Relaxed structures from a DFT study of the gas-phase reaction Ru(C2H5)Cp(CO)2 + Si(OH)(NH2)3 → Ru(OSi(NH2)3)Cp(CO)2 + C2H6; second reactant: a molecular model of a silanol on nitride, surface modeled: silicon nitride

They can include metastable forms and fragments. Learned potentials proposed many of the starting structures.

A free molecule (7 C, 11 H, 3 N, 3 O, 1 Ru and 1 Si atoms, singlet), relaxed in ωB97X-D3(BJ):
26
pbc="F F F"
Ru 0.051 -0.891 -0.657
C 0.816 -2.22 -2.245
H 0.619 -3.291 -2.273
C 0.013 -1.21 -2.84
H -0.905 -1.373 -3.403
C 0.643 0.066 -2.596
H 0.288 1.039 -2.932
C 1.831 -0.185 -1.859
H 2.482 0.581 -1.438
C 1.951 -1.58 -1.625
H 2.762 -2.075 -1.093
C -1.754 -0.377 -0.562
O -2.864 -0.108 -0.631
C -0.212 -2.207 0.656
O -0.35 -3.03 1.437
N -1.301 2.449 0.986
H -2.191 2.2 0.587
H -0.932 3.304 0.604
Si -0.245 1.291 1.699
N 0.841 2.238 2.648
H 1.744 1.854 2.874
H 0.492 2.832 3.383
N -1.379 0.231 2.487
H -1.008 -0.573 2.973
H -2.112 0.654 3.038
O 0.719 0.381 0.784
